Relaxed structures: amorphous W45Al28Nb27

A learned potential made each cell by melting and quenching, and DFT then relaxed it at 0 K.

A cell of the glass, with its volume free (Al27Nb27W44), relaxed in r2SCAN:
98
Lattice="11.783 0 0 0 11.783 0 0 0 11.783" pbc="T T T"
W 10.449 9.637 0.188
Nb 6.936 7.16 0.331
Al 6.043 0.012 0.36
Nb 0.277 4.579 0.423
Al 3.889 1.433 0.802
Nb 1.011 1.797 0.806
Nb 7.901 2.161 1.094
W 10.456 0.636 1.35
W 1.198 11.055 1.271
Al 2.768 3.735 1.409
Nb 9.811 6.525 1.46
W 4.688 5.602 1.721
Al 0.84 8.266 1.789
W 3.82 10.726 1.786
W 8.315 11.203 1.75
Nb 3.823 8.056 1.925
Al 7.635 4.892 2.009
Al 6.214 9.642 2.017
W 5.411 3.121 2.202
Al 8.548 8.643 2.174
W 10.075 3.471 2.272
W 1.981 5.91 2.557
Nb 10.752 10.018 2.855
Nb 5.958 0.605 2.973
Al 0.884 3.297 3.059
W 2.975 1.295 3.249
Al 6.502 7.259 3.206
W 11.248 5.722 3.418
Al 0.245 0.699 3.645
W 2.119 10.339 3.705
W 3.501 3.945 3.819
W 7.68 2.953 3.946
W 9.248 0.748 3.961
W 5.921 4.962 4.249
Al 4.929 9.248 4.266
Nb 1.142 7.886 4.514
W 9.99 7.987 4.545
Nb 7.879 9.936 4.524
W 3.935 6.681 4.635
Nb 8.724 5.469 4.691
W 1.476 5.044 4.941
W 10.833 3.476 4.98
W 4.32 11.702 5.065
W 5.142 2.472 5.283
Al 6.977 0.611 5.368
W 10.564 10.375 5.394
Nb 2.007 2.077 5.506
W 1.378 11.149 6.03
W 10.846 1.168 6.136
Nb 6.653 7.465 6.062
Al 11.113 6.094 6.221
W 3.677 4.494 6.541
Nb 3.314 9.044 6.482
Nb 8.437 2.639 6.582
W 6.673 4.713 6.725
W 5.918 10.102 6.779
Al 2.112 6.597 6.856
W 0.348 8.602 6.959
Al 1.06 3.836 7.205
Nb 8.384 11.274 7.19
Nb 9.396 8.307 7.354
Al 3.766 11.579 7.616
W 5.944 1.306 7.683
W 8.993 5.533 7.81
W 4.705 6.832 7.784
Al 11.075 10.871 7.867
Al 1.038 1.125 8.054
W 3.445 2.389 8.127
Al 9.963 1.274 8.682
W 1.758 10.32 8.674
Nb 10.841 3.767 8.839
Nb 5.221 4.118 8.896
W 11.584 6.267 8.892
W 4.198 9.341 9.049
W 2.447 5.049 9.14
Al 2.195 7.648 9.114
Nb 6.848 8.558 9.066
Nb 8.057 3.229 9.384
W 7.052 5.97 9.37
W 11.52 8.872 9.501
Al 9.225 10.085 9.475
W 6.138 11.117 9.501
Al 1.359 2.687 10.075
Al 9.244 7.489 10.225
Nb 3.196 0.262 10.294
Al 5.722 1.888 10.367
Nb 4.574 6.711 10.626
Nb 0.019 11.672 10.564
Nb 8.372 0.462 10.719
W 3.677 3.63 10.923
Nb 2.154 9.193 11.249
Al 10.333 2.452 11.259
Nb 9.112 4.892 11.265
Al 11.63 7.154 11.397
W 5.001 9.465 11.421
Al 6.269 4.382 11.521
W 7.68 9.666 11.513
W 2.294 6.173 11.696

A cell of the glass, with its volume free (Al29Nb27W46), relaxed in r2SCAN:
102
Lattice="11.935 0 0 0 11.935 0 0 0 11.935" pbc="T T T"
Nb 11.249 0.582 0.11
Nb 6.642 10.049 0.299
Nb 6.704 6.745 0.45
Al 3.772 10.568 0.439
Al 9.614 2.811 0.817
W 1.419 5.475 0.752
W 2.416 8.123 0.903
W 0.888 10.268 0.921
Nb 5.061 1.014 1.014
Al 4.057 6.107 1.006
W 10.703 5.221 1.145
W 9.272 7.553 1.066
W 2.051 0.84 1.517
W 5.364 3.947 1.578
W 2.79 3.377 1.724
Al 7.971 4.812 1.787
W 9.637 10.003 1.904
Nb 4.854 8.544 1.992
W 7.263 2.261 2.086
W 9.31 0.748 2.454
W 11.841 2.47 2.517
W 6.876 11.377 2.586
Nb 11.85 7.616 2.697
Al 11.602 11.76 2.668
Al 7.485 8.619 2.968
W 4.256 11.043 3.043
W 5.83 6.338 3.112
W 0.561 5.006 3.246
W 2.917 6.564 3.179
Al 2.231 9.251 3.266
W 9.466 3.353 3.496
W 9.192 6.367 3.503
Nb 4.808 1.618 3.784
Al 4.092 4.253 3.876
Nb 1.734 0.024 4.078
W 2.033 2.585 4.319
Nb 6.832 4.205 4.351
Al 7.672 1.267 4.479
Nb 11.658 9.808 4.479
Al 8.858 10.732 4.477
Nb 4.693 8.736 4.892
W 10.504 1.086 4.992
Al 5.996 11.189 5.093
Al 11.507 3.5 5.252
Al 11.496 6.344 5.298
W 1.915 7.509 5.273
W 7.095 7.04 5.375
Nb 9.554 8.269 5.542
W 4.525 6.121 5.613
W 1.978 4.801 5.714
W 2.33 10.022 5.856
W 3.569 0.441 5.995
Nb 9.12 5.082 5.968
Nb 4.256 3.217 6.389
W 7.68 2.703 6.561
Nb 1.282 1.9 6.759
Al 0.17 8.62 6.841
W 7.337 9.488 6.794
Al 8.676 0.029 6.905
Al 6.467 5.024 7.035
Nb 11.623 11.294 7.091
Al 4.728 10.284 7.19
Nb 5.933 0.853 7.359
W 10.281 2.128 7.451
Al 11.777 4.13 7.831
W 1.32 6.262 7.816
Nb 5.581 7.717 7.771
Al 10.637 6.607 7.872
W 8.181 6.994 7.924
W 2.948 8.367 7.946
W 3.946 5.641 8.194
W 2.185 11.118 8.281
Al 9.686 9.331 8.36
Al 8.669 4.302 8.496
Al 3.355 1.565 8.556
Nb 5.461 3.212 8.926
W 7.913 1.722 9.091
W 2.195 3.958 9.185
W 0.602 1.508 9.298
Nb 7.506 10.964 9.318
Al 10.032 0.22 9.431
W 0.217 8.303 9.357
Al 6.48 5.789 9.656
Al 4.84 9.981 9.706
Nb 7.342 8.397 10.102
Al 0.165 10.838 10.054
Nb 10.314 2.844 10.194
Nb 5.407 0.639 10.319
Al 11.759 5.424 10.351
W 2.26 6.647 10.396
W 9.785 7.372 10.378
W 2.304 9.365 10.519
W 4.318 4.866 10.79
W 2.319 0.164 10.89
Al 4.645 7.717 10.857
W 3.461 2.493 11.142
Nb 8.78 5.109 11.067
Nb 9.811 9.924 11.199
Nb 6.82 3.102 11.355
Nb 8.264 0.46 11.779
Al 0.779 2.904 11.771
W 0.024 7.832 11.921

A cell of the glass, with its volume free (Al27Nb27W44), relaxed in r2SCAN:
98
Lattice="11.7751 0 0 0 11.7751 0 0 0 11.7751" pbc="T T T"
W 2.62 4.031 0.281
W 2.901 8.774 0.251
W 1.74 11.485 0.257
Al 4.232 6.386 0.397
Al 7.604 7.729 0.526
Nb 9.556 9.684 0.453
Al 4.368 11.044 0.571
W 6.883 10.272 0.695
W 5.381 3.79 0.763
Al 5.983 1.141 0.947
W 10.728 0.253 1.205
Al 8.018 2.582 1.327
Nb 8.628 5.113 1.389
Nb 1.411 6.318 1.656
W 10.26 7.265 1.697
Nb 0.644 9.346 1.669
Nb 3.443 1.688 1.992
W 10.603 2.734 1.995
W 5.172 8.745 2.004
Al 6.093 6.115 2.232
W 8.237 0.072 2.353
W 1.223 3.592 2.489
Al 3.653 4.621 2.62
Al 2.946 10.49 2.599
W 0.954 0.72 2.905
Al 7.925 9.099 2.91
W 10.482 9.937 3.23
Nb 5.528 11.256 3.212
Nb 5.998 2.9 3.274
Al 10.698 5.183 3.384
Nb 2.953 7.774 3.406
Al 10.213 0.807 3.893
W 8.797 3.071 3.926
W 0.127 7.564 3.908
Al 7.631 5.376 4.199
W 1.08 10.002 4.439
W 6.136 7.872 4.537
W 2.797 2.856 4.629
Al 5.096 5.138 4.695
W 2.107 5.431 4.735
W 2.852 0.218 4.838
W 7.442 0.841 4.787
Nb 11.569 2.92 4.767
Nb 9.291 7.411 4.877
Nb 9.024 10.641 5.306
W 3.726 9.63 5.383
W 5.043 1.557 5.645
Al 6.252 10.356 5.652
Al 0.095 0.418 5.943
Al 1.703 7.972 6.045
W 11.617 6.069 6.119
Nb 6.982 3.325 6.218
Nb 9.456 4.532 6.195
Nb 4.212 7.108 6.184
W 9.401 1.636 6.417
Nb 10.969 9.05 6.435
Nb 6.971 6.431 6.706
Al 1.231 3.882 6.759
W 2.423 1.647 7.022
Nb 4.066 4.286 7.011
Al 1.648 10.491 7.142
W 8.219 9.018 7.206
W 6.964 0.312 7.448
W 4.198 11.45 7.458
W 2.289 5.985 7.791
Al 9.62 6.797 7.776
W 10.174 11.232 7.895
Nb 5.659 9.126 7.987
Al 4.96 2.123 8.418
Nb 11.3 2.273 8.379
Al 6.395 4.584 8.53
W 3.027 8.551 8.478
W 0.45 7.606 8.582
W 11.513 5.078 8.723
Al 8.721 1.365 9.064
Nb 9.026 4.235 9.118
W 4.878 6.683 9.056
Nb 1.539 0.537 9.323
Nb 1.961 3.391 9.345
Al 7.472 7.492 9.348
Al 10.183 8.943 9.435
Nb 8.012 10.31 9.605
W 3.503 10.631 9.897
W 4.285 4.321 10.02
Nb 5.92 0.038 10.077
Al 0.976 9.714 10.153
W 10.745 11.678 10.359
Nb 6.869 2.827 10.529
Nb 2.101 6.332 10.494
W 9.465 6.405 10.774
W 5.35 8.707 10.829
W 3.836 1.682 11.006
W 9.938 2.591 11.116
W 6.696 5.573 11.061
Al 11.73 7.648 11.371
Al 8.366 0.462 11.517
W 0.796 2.088 11.736
Nb 11.517 4.785 11.699

A cell of the glass, with its volume free (Al29Nb27W46), relaxed in r2SCAN:
102
Lattice="11.9325 0 0 0 11.9325 0 0 0 11.9325" pbc="T T T"
Nb 0.699 11.08 0.018
Nb 7.73 4.07 0.147
W 4.103 11.499 0.089
Nb 3.6 2.614 0.164
Al 9.299 6.488 0.202
W 0.029 5.797 0.37
W 5.931 9.486 0.513
W 11.534 8.6 0.713
Al 8.76 1.586 0.984
W 2.79 5.15 0.959
W 2.612 9.43 0.987
W 10.289 3.791 1.424
W 5.319 4.503 1.361
W 6.957 6.83 1.404
W 8.529 8.972 1.411
W 4.255 7.416 1.53
Nb 10.012 11.165 1.489
W 2.213 0.793 1.655
W 11.524 1.449 1.711
W 7.013 11.5 1.803
Al 4.987 1.264 2.202
Nb 1.232 7.268 2.409
Nb 0.867 4.147 2.563
Al 0.725 10.35 2.699
Al 8.074 4.68 2.775
Nb 10.457 6.263 2.754
Al 3.321 3.092 2.891
Al 3.817 10.941 2.92
W 10.455 8.86 3.23
Nb 6.005 9.085 3.222
Nb 8.199 1.849 3.583
W 3.116 8.409 3.709
W 5.869 3.277 3.767
Nb 5.9 6.158 3.836
Al 1.013 1.568 3.881
W 8.445 10.427 3.918
Al 10.475 0.561 3.967
Nb 3.258 5.663 3.969
Al 8.172 7.553 3.952
Nb 10.738 3.536 4.219
Nb 6.129 11.783 4.401
W 0.676 5.878 4.849
Nb 3.789 1.286 4.972
Nb 0.315 8.766 5.107
Al 1.689 11.22 5.055
W 2.036 3.376 5.336
Al 8.121 4.186 5.292
W 10.032 6.201 5.526
Nb 4.051 10.007 5.538
W 5.158 4.512 5.906
W 9.536 8.89 5.935
W 6.603 2.005 5.974
Nb 6.821 9.198 6.066
Al 2.408 7.568 6.191
Nb 10.975 11.09 6.153
Al 4.851 7.242 6.252
Al 8.179 11.7 6.295
W 0.437 1.365 6.544
Al 9.528 2.319 6.662
W 11.836 4.14 6.729
W 7.376 6.341 6.665
W 2.64 5.066 7.107
W 5.508 11.57 7.223
Al 2.842 0.14 7.308
W 0.049 7.032 7.412
W 1.48 9.734 7.381
Al 4.659 2.686 7.687
W 7.201 3.829 7.761
W 9.809 5.007 8.129
W 9.012 7.589 8.145
W 4.01 9.272 8.077
Al 10.881 9.465 8.267
Nb 2.006 2.589 8.393
Al 5.219 5.516 8.414
W 8.088 10.105 8.506
Nb 9.803 0.268 8.6
Nb 7.015 1.008 8.757
Al 6.289 7.959 8.753
W 11.319 2.629 8.897
Nb 2.691 7.077 8.895
W 0.407 11.639 9.005
Al 0.67 5.073 9.227
W 2.861 10.967 9.746
Al 4.42 1.175 9.767
Al 8.657 2.768 9.755
W 7.84 5.796 9.784
W 5.807 10.591 9.931
Nb 10.897 7.117 10.041
Al 0.929 9.089 10.01
W 5.923 3.536 10.138
Nb 3.274 4.477 10.127
W 10.32 4.418 10.743
W 7.972 8.51 10.749
Al 4.038 8.73 10.745
Al 1.74 1.201 10.787
W 10.319 9.948 10.796
Nb 10.653 1.113 11.064
Nb 5.318 6.281 11.131
Al 8.137 11.345 11.134
W 2.039 7.177 11.478
Nb 6.319 1.409 11.742
Al 0.738 3.327 11.727

A cell of the glass, with its volume free (Al27Nb27W44), relaxed in r2SCAN:
98
Lattice="11.7808 0 0 0 11.7808 0 0 0 11.7808" pbc="T T T"
W 6.804 3.648 0.054
W 5.026 5.707 0.312
W 0.537 7.011 0.542
Nb 5.604 1.322 0.556
Al 6.729 10.585 0.597
Nb 2.766 0.674 0.667
W 9.477 11.273 0.744
Nb 11.528 3.661 0.824
Al 3.607 3.54 1.312
W 7.538 6.102 1.415
W 5.369 8.264 1.616
W 8.275 8.59 1.566
Nb 2.238 9.458 1.6
W 10.91 8.968 1.687
Al 3.007 6.901 1.776
Al 8.716 3.67 2.049
W 0.33 11.386 1.963
W 10.271 6.093 2.19
Al 4.681 10.86 2.169
W 10.269 1.489 2.272
Nb 1.294 4.976 2.583
W 1.515 2.232 2.71
W 6.108 3.705 2.713
Nb 7.153 1.102 2.838
Al 4.27 1.535 2.985
Al 5.025 6.054 3.06
Al 0.827 7.568 3.214
W 6.942 9.879 3.55
W 9.519 10.919 3.458
Al 10.938 3.609 3.615
W 2.482 11.315 3.624
Al 3.542 3.894 4
Nb 4.233 8.654 3.951
Nb 7.23 7.32 4.147
W 9.989 8.123 4.074
Al 0.244 9.894 4.16
W 0.037 0.811 4.377
Nb 8.493 4.913 4.401
Al 9.346 1.796 4.818
W 11.427 5.858 4.801
Nb 2.488 6.344 5.106
Nb 4.759 11.347 5.052
W 5.864 4.781 5.239
Nb 5.548 2.201 5.341
Nb 2.636 1.632 5.389
W 1.172 3.786 5.353
Al 7.613 11.731 5.495
Al 8.517 9.172 5.856
W 10.367 11.022 5.989
Al 9.492 6.761 6.338
W 3.16 8.877 6.317
W 1.561 10.974 6.342
Al 7.744 3.05 6.501
Nb 0.328 8.386 6.534
Nb 6.006 9.55 6.526
Nb 3.761 4.344 6.738
W 5.09 6.932 6.689
Nb 10.382 3.825 6.834
W 0.142 1.438 6.919
Al 0.255 5.805 7.343
Al 7.42 5.437 7.389
W 9.365 1.212 7.571
W 6.444 0.829 7.743
Al 3.87 1.828 7.706
W 3.972 11.014 7.943
W 8.401 10.618 8.047
Nb 1.698 3.525 8.146
Nb 2.59 6.635 8.257
Al 11.535 10.719 8.291
Nb 5.888 3.422 8.498
Nb 7.447 7.904 8.544
Al 10.053 8.595 8.52
Al 9.618 5.962 8.834
W 4.604 8.493 8.845
W 2.028 9.398 8.768
Nb 8.51 3.301 9.167
Nb 1.834 0.47 9.278
W 4.964 5.896 9.333
W 11.256 2.366 9.399
W 6.175 10.465 9.506
W 0.402 7.468 9.616
Al 4.632 0.947 9.923
W 11.719 4.879 9.864
Al 9.986 0.048 9.986
W 7.344 5.651 10.221
W 7.466 0.703 10.396
Al 4.234 3.466 10.576
W 8.584 9.659 10.656
Al 1.732 2.8 10.831
W 3.018 7.843 10.998
Nb 2.349 5.352 11.141
W 6.382 8.062 11.055
Nb 0.393 9.998 11.129
Nb 3.958 10.271 11.093
W 9.606 7.401 11.176
W 0.052 0.991 11.634
Al 9.436 4.868 11.561
Nb 9.231 2.177 11.658

A cell of the glass, with its volume free (Al29Nb27W46), relaxed in r2SCAN:
102
Lattice="11.9203 0 0 0 11.9203 0 0 0 11.9203" pbc="T T T"
W 11.427 2.514 0.034
W 6.258 8.859 0.144
Al 11.189 7.212 0.164
Al 4.782 6.685 0.277
W 8.938 9.061 0.355
W 2.081 1.93 0.529
W 7.654 6.419 0.452
Al 2.645 11.279 0.671
Al 7.783 3.775 0.961
W 10.225 4.803 1.195
W 0.975 4.764 1.264
Nb 7.079 11.525 1.428
Nb 0.065 11.914 1.447
W 4.53 1.362 1.508
W 5.458 4.492 1.74
Al 1.79 9.183 1.897
Nb 9.434 2.078 1.997
Nb 4.614 9.476 2.033
Al 10.939 9.141 2.117
Al 9.526 11.31 2.135
Al 3.155 6.063 2.244
W 9.256 6.966 2.386
Al 0.571 2.594 2.597
W 6.237 6.915 2.577
Nb 0.349 6.887 2.808
W 3.298 3.334 2.856
W 6.615 2.346 2.964
Nb 7.81 9.208 3.011
Nb 2.297 0.407 3.173
W 7.928 4.836 3.295
Al 5.364 11.452 3.618
W 10.82 4.358 3.83
Nb 11.08 0.96 4.096
W 0.586 9.474 4.238
Nb 7.899 0.203 4.28
Nb 1.542 4.98 4.363
Nb 4.771 5.43 4.376
Al 2.739 7.501 4.463
Al 5.506 8.642 4.488
Al 10.098 10.468 4.569
Nb 4.716 1.869 4.72
Al 8.876 2.682 4.731
Nb 3.174 10.116 4.724
Nb 10.105 7.758 4.795
W 1.504 2.43 5.134
W 7.255 6.78 5.286
W 8.046 9.4 5.67
Al 2.862 0.484 5.832
Nb 6.588 3.864 5.938
W 9.206 5.159 5.857
W 0.48 11.367 5.987
W 3.573 3.877 6.092
W 11.132 3.002 6.268
Al 11.786 6.096 6.362
W 1.287 8.553 6.521
Nb 9.587 0.393 6.634
Nb 5.625 10.667 6.557
Al 6.709 1.242 6.733
W 4.173 8.324 6.733
Al 5.272 5.936 7.002
W 2.637 6.214 7.017
Al 10.579 9.511 7.05
W 8.692 2.974 7.539
Al 6.668 8.054 7.546
W 3.098 10.692 7.578
W 1.189 4.045 7.73
W 9.301 7.277 7.665
Nb 3.87 1.821 7.844
W 1.042 1.075 7.935
Al 8.105 10.214 8.17
W 10.431 4.88 8.328
Nb 7.508 5.409 8.515
W 0.73 10.187 8.664
Nb 4.344 4.243 8.876
W 6.452 2.781 9.032
Nb 0.155 7.175 9.05
W 10.419 11.45 9.024
Al 5.719 0.194 9.111
W 10.907 2.245 9.107
W 2.662 8.461 9.132
Al 8.369 1.04 9.262
W 5.284 9.62 9.305
W 4.812 6.985 9.501
Al 2.319 5.68 9.586
W 10.08 8.928 9.835
W 1.876 2.679 9.875
Al 7.509 8.01 9.951
W 2.928 11.485 9.965
W 9.456 6.285 10.396
Al 0.506 0.404 10.609
Nb 8.983 3.509 10.582
Nb 11.906 4.734 10.6
Al 4.32 1.941 10.669
W 7.725 10.789 10.704
Al 6.119 4.578 10.975
Nb 0.555 9.625 11.286
W 9.757 0.484 11.498
W 3.549 9.069 11.495
Nb 6.891 1.614 11.583
Al 5.116 11.245 11.57
Nb 3.352 4.329 11.843
Nb 1.966 7.025 11.844
